Relaxed structures from a DFT study of CH3CH2CHCH2 adsorbed on Ru(0001)

They can include metastable forms and reference structures, such as a clean host or a free molecule. Learned potentials proposed many of the starting structures, and made any amorphous part.

A slab (C4H8Ru64), relaxed in rev-vdW-DF2 with the first 32 atoms held:
76
Lattice="10.8425 0 0 -5.4212 9.3898 0 0 0 25" pbc="T T F"
Ru 0 1.565 6
Ru 2.711 1.565 6
Ru 5.421 1.565 6
Ru 8.132 1.565 6
Ru -1.355 3.912 6
Ru 1.355 3.912 6
Ru 4.066 3.912 6
Ru 6.777 3.912 6
Ru -2.711 6.26 6
Ru 0 6.26 6
Ru 2.711 6.26 6
Ru 5.421 6.26 6
Ru -4.066 8.607 6
Ru -1.355 8.607 6
Ru 1.355 8.607 6
Ru 4.066 8.607 6
Ru 1.355 0.783 8.138
Ru 4.066 0.783 8.138
Ru 6.777 0.783 8.138
Ru 9.487 0.783 8.138
Ru 0 3.13 8.138
Ru 2.711 3.13 8.138
Ru 5.421 3.13 8.138
Ru 8.132 3.13 8.138
Ru -1.355 5.477 8.138
Ru 1.355 5.477 8.138
Ru 4.066 5.477 8.138
Ru 6.777 5.477 8.138
Ru -2.711 7.825 8.138
Ru 0 7.825 8.138
Ru 2.711 7.825 8.138
Ru 5.421 7.825 8.138
Ru -2.71 6.259 10.227
Ru 0.013 1.557 10.279
Ru 2.719 1.561 10.264
Ru 5.429 1.56 10.272
Ru 8.141 1.561 10.271
Ru -1.345 3.917 10.275
Ru 1.366 3.908 10.267
Ru 4.073 3.906 10.266
Ru 6.785 3.911 10.275
Ru 0 6.247 10.273
Ru 2.722 6.251 10.278
Ru 5.423 6.252 10.271
Ru -4.058 8.61 10.272
Ru -1.351 8.602 10.272
Ru 1.363 8.602 10.27
Ru 4.074 8.604 10.271
Ru 1.368 0.773 12.33
Ru 4.073 0.787 12.33
Ru 6.779 0.78 12.333
Ru 9.493 0.774 12.327
Ru 0.017 3.113 12.336
Ru 2.725 3.125 12.33
Ru 5.42 3.119 12.329
Ru 8.13 3.085 12.327
Ru 1.382 5.485 12.328
Ru 4.071 5.47 12.331
Ru 0.043 7.843 12.322
Ru 2.714 7.817 12.329
Ru 5.397 7.842 12.324
Ru -1.337 5.462 12.422
Ru 6.76 5.462 12.356
Ru -2.702 7.843 12.357
C -2.638 6.217 14.03
H 7.203 5.739 14.313
H -2.686 7.328 14.306
H 0.011 3.059 14.591
C -1.482 5.514 14.578
H 8.398 3.599 14.855
H -0.7 6.164 14.991
C -1.676 4.232 15.354
C -0.399 3.435 15.559
H 0.395 4.047 16.015
H -0.569 2.547 16.185
H -2.1 4.49 16.345

A slab (C4H8Ru64), relaxed in rev-vdW-DF2 with the first 32 atoms held:
76
Lattice="10.8425 0 0 -5.4212 9.3898 0 0 0 25" pbc="T T F"
Ru 0 1.565 6
Ru 2.711 1.565 6
Ru 5.421 1.565 6
Ru 8.132 1.565 6
Ru -1.355 3.912 6
Ru 1.355 3.912 6
Ru 4.066 3.912 6
Ru 6.777 3.912 6
Ru -2.711 6.26 6
Ru 0 6.26 6
Ru 2.711 6.26 6
Ru 5.421 6.26 6
Ru -4.066 8.607 6
Ru -1.355 8.607 6
Ru 1.355 8.607 6
Ru 4.066 8.607 6
Ru 1.355 0.783 8.138
Ru 4.066 0.783 8.138
Ru 6.777 0.783 8.138
Ru 9.487 0.783 8.138
Ru 0 3.13 8.138
Ru 2.711 3.13 8.138
Ru 5.421 3.13 8.138
Ru 8.132 3.13 8.138
Ru -1.355 5.477 8.138
Ru 1.355 5.477 8.138
Ru 4.066 5.477 8.138
Ru 6.777 5.477 8.138
Ru -2.711 7.825 8.138
Ru 0 7.825 8.138
Ru 2.711 7.825 8.138
Ru 5.421 7.825 8.138
Ru 1.355 3.912 10.226
Ru 0.007 1.564 10.273
Ru 2.721 1.568 10.271
Ru 5.43 1.56 10.266
Ru 8.141 1.559 10.266
Ru -1.352 3.905 10.272
Ru 4.068 3.901 10.271
Ru 6.788 3.904 10.277
Ru -2.703 6.253 10.271
Ru 0.007 6.263 10.271
Ru 2.715 6.255 10.277
Ru 5.43 6.256 10.273
Ru -4.058 8.603 10.271
Ru -1.342 8.602 10.277
Ru 1.365 8.602 10.266
Ru 4.074 8.603 10.273
Ru 1.36 0.737 12.323
Ru 4.078 0.764 12.328
Ru 6.784 0.779 12.333
Ru 9.49 0.773 12.331
Ru 5.448 3.12 12.325
Ru 8.139 3.125 12.332
Ru -1.381 5.491 12.324
Ru 4.107 5.496 12.329
Ru 6.786 5.47 12.328
Ru -2.701 7.825 12.329
Ru 0.008 7.823 12.332
Ru 2.719 7.833 12.33
Ru 5.425 7.828 12.333
Ru -0.01 3.113 12.359
Ru 2.734 3.12 12.415
Ru 1.358 5.502 12.356
C 1.441 3.883 14.028
H 0.466 3.362 14.317
H 1.346 4.994 14.301
C 2.65 3.259 14.56
H 3.812 5.07 14.733
H 2.505 2.265 15.003
H 4.651 3.604 15.261
C 3.669 4.108 15.281
C 3.259 4.412 16.727
H 2.308 4.965 16.759
H 4.024 5.019 17.23
H 3.129 3.481 17.299

A slab (C4H8Ru64), relaxed in rev-vdW-DF2 with the first 32 atoms held:
76
Lattice="10.8425 0 0 -5.4212 9.3898 0 0 0 25" pbc="T T F"
Ru 0 1.565 6
Ru 2.711 1.565 6
Ru 5.421 1.565 6
Ru 8.132 1.565 6
Ru -1.355 3.912 6
Ru 1.355 3.912 6
Ru 4.066 3.912 6
Ru 6.777 3.912 6
Ru -2.711 6.26 6
Ru 0 6.26 6
Ru 2.711 6.26 6
Ru 5.421 6.26 6
Ru -4.066 8.607 6
Ru -1.355 8.607 6
Ru 1.355 8.607 6
Ru 4.066 8.607 6
Ru 1.355 0.783 8.138
Ru 4.066 0.783 8.138
Ru 6.777 0.783 8.138
Ru 9.487 0.783 8.138
Ru 0 3.13 8.138
Ru 2.711 3.13 8.138
Ru 5.421 3.13 8.138
Ru 8.132 3.13 8.138
Ru -1.355 5.477 8.138
Ru 1.355 5.477 8.138
Ru 4.066 5.477 8.138
Ru 6.777 5.477 8.138
Ru -2.711 7.825 8.138
Ru 0 7.825 8.138
Ru 2.711 7.825 8.138
Ru 5.421 7.825 8.138
Ru 0.001 1.559 10.264
Ru 2.718 1.559 10.254
Ru 5.419 1.565 10.265
Ru 8.142 1.562 10.267
Ru -1.355 3.912 10.272
Ru 1.361 3.908 10.259
Ru 4.07 3.908 10.267
Ru 6.784 3.904 10.277
Ru 2.715 6.25 10.267
Ru -2.702 6.256 10.275
Ru 0.01 6.256 10.274
Ru 5.427 6.261 10.278
Ru -4.061 8.596 10.276
Ru -1.347 8.605 10.269
Ru 1.364 8.602 10.267
Ru 4.075 8.604 10.265
Ru 1.352 0.763 12.35
Ru 4.1 0.76 12.323
Ru 6.777 0.784 12.327
Ru 9.456 0.757 12.33
Ru 5.439 3.122 12.328
Ru 8.132 3.128 12.332
Ru -1.361 5.486 12.33
Ru 1.349 5.515 12.331
Ru 4.081 5.482 12.337
Ru 6.79 5.475 12.331
Ru -2.7 7.813 12.33
Ru 0.002 7.828 12.331
Ru 2.71 7.832 12.325
Ru 5.425 7.833 12.33
Ru -0.02 3.125 12.351
Ru 2.712 3.137 12.418
C 1.425 2.404 14.071
H 0.427 2.879 14.346
H 1.394 1.307 14.357
C 2.583 3.136 14.573
H 4.103 5.572 14.563
H 1.625 5.062 14.782
H 3.384 2.509 14.988
C 2.381 4.436 15.313
C 3.657 5.233 15.53
H 4.432 4.631 16.029
H 3.475 6.144 16.116
H 1.929 4.209 16.3

A slab (C4H8Ru64), relaxed in rev-vdW-DF2 with the first 32 atoms held:
76
Lattice="10.8425 0 0 -5.4212 9.3898 0 0 0 25" pbc="T T F"
Ru 0 1.565 6
Ru 2.711 1.565 6
Ru 5.421 1.565 6
Ru 8.132 1.565 6
Ru -1.355 3.912 6
Ru 1.355 3.912 6
Ru 4.066 3.912 6
Ru 6.777 3.912 6
Ru -2.711 6.26 6
Ru 0 6.26 6
Ru 2.711 6.26 6
Ru 5.421 6.26 6
Ru -4.066 8.607 6
Ru -1.355 8.607 6
Ru 1.355 8.607 6
Ru 4.066 8.607 6
Ru 1.355 0.783 8.138
Ru 4.066 0.783 8.138
Ru 6.777 0.783 8.138
Ru 9.487 0.783 8.138
Ru 0 3.13 8.138
Ru 2.711 3.13 8.138
Ru 5.421 3.13 8.138
Ru 8.132 3.13 8.138
Ru -1.355 5.477 8.138
Ru 1.355 5.477 8.138
Ru 4.066 5.477 8.138
Ru 6.777 5.477 8.138
Ru -2.711 7.825 8.138
Ru 0 7.825 8.138
Ru 2.711 7.825 8.138
Ru 5.421 7.825 8.138
Ru 0.005 1.56 10.273
Ru 2.721 1.565 10.253
Ru 5.427 1.562 10.268
Ru 8.144 1.559 10.268
Ru -1.363 3.91 10.268
Ru 1.367 3.909 10.253
Ru 4.069 3.909 10.267
Ru 6.784 3.904 10.276
Ru -2.698 6.26 10.274
Ru 0.009 6.253 10.27
Ru 2.718 6.252 10.265
Ru 5.424 6.256 10.275
Ru -4.065 8.594 10.27
Ru -1.35 8.605 10.271
Ru 1.363 8.604 10.265
Ru 4.075 8.607 10.268
Ru 1.372 0.746 12.349
Ru 4.097 0.764 12.327
Ru 6.789 0.78 12.327
Ru 9.47 0.767 12.33
Ru 5.433 3.136 12.325
Ru 8.122 3.124 12.329
Ru -1.363 5.491 12.327
Ru 1.364 5.505 12.324
Ru 4.075 5.476 12.33
Ru 6.779 5.475 12.333
Ru -2.702 7.804 12.327
Ru 0.006 7.819 12.324
Ru 2.713 7.831 12.328
Ru 5.417 7.81 12.33
Ru 2.687 3.111 12.444
Ru -0.018 3.161 12.35
H 1.473 1.081 14.247
C 1.448 3.233 14.247
C 2.192 1.991 14.251
H 0.311 3.113 14.307
H 4.028 0.966 14.794
H 1.75 4.062 14.897
C 3.315 1.699 15.231
H 3.895 2.622 15.392
H 2.236 0.198 16.387
C 2.781 1.14 16.553
H 2.091 1.853 17.03
H 3.605 0.937 17.252

A slab (C4H8Ru64), relaxed in rev-vdW-DF2 with the first 32 atoms held:
76
Lattice="10.8425 0 0 -5.4212 9.3898 0 0 0 25" pbc="T T F"
Ru 0 1.565 6
Ru 2.711 1.565 6
Ru 5.421 1.565 6
Ru 8.132 1.565 6
Ru -1.355 3.912 6
Ru 1.355 3.912 6
Ru 4.066 3.912 6
Ru 6.777 3.912 6
Ru -2.711 6.26 6
Ru 0 6.26 6
Ru 2.711 6.26 6
Ru 5.421 6.26 6
Ru -4.066 8.607 6
Ru -1.355 8.607 6
Ru 1.355 8.607 6
Ru 4.066 8.607 6
Ru 1.355 0.783 8.138
Ru 4.066 0.783 8.138
Ru 6.777 0.783 8.138
Ru 9.487 0.783 8.138
Ru 0 3.13 8.138
Ru 2.711 3.13 8.138
Ru 5.421 3.13 8.138
Ru 8.132 3.13 8.138
Ru -1.355 5.477 8.138
Ru 1.355 5.477 8.138
Ru 4.066 5.477 8.138
Ru 6.777 5.477 8.138
Ru -2.711 7.825 8.138
Ru 0 7.825 8.138
Ru 2.711 7.825 8.138
Ru 5.421 7.825 8.138
Ru 0.001 1.562 10.251
Ru 2.731 1.563 10.268
Ru 5.428 1.556 10.277
Ru 8.142 1.559 10.266
Ru -1.348 3.903 10.267
Ru 1.361 3.904 10.269
Ru 4.068 3.911 10.271
Ru 6.786 3.909 10.275
Ru 5.432 6.246 10.272
Ru -2.706 6.26 10.268
Ru 0.006 6.256 10.265
Ru 2.72 6.257 10.27
Ru -4.057 8.601 10.271
Ru -1.353 8.601 10.268
Ru 1.364 8.605 10.268
Ru 4.066 8.611 10.256
Ru 1.381 0.809 12.347
Ru 4.08 0.776 12.329
Ru 6.774 0.784 12.329
Ru 2.727 3.144 12.328
Ru 5.425 3.128 12.332
Ru 8.13 3.135 12.327
Ru 0.003 3.154 12.325
Ru -1.356 5.481 12.328
Ru 1.357 5.472 12.322
Ru 4.064 5.456 12.328
Ru 6.791 5.462 12.331
Ru -2.687 7.81 12.328
Ru -0.009 7.821 12.329
Ru 2.686 7.799 12.324
Ru 5.404 7.791 12.346
Ru 9.514 0.765 12.449
C -0.071 0.908 14.236
H 5.277 8.153 14.247
H 1.064 0.749 14.29
C 4.579 9.073 14.284
H 7.412 0.878 14.83
H -0.331 1.764 14.868
H 2.883 7.917 14.942
C 3.495 8.765 15.311
C 8.006 0.532 15.697
H 8.568 1.401 16.072
H 4.006 8.381 16.216
H 7.3 0.217 16.48
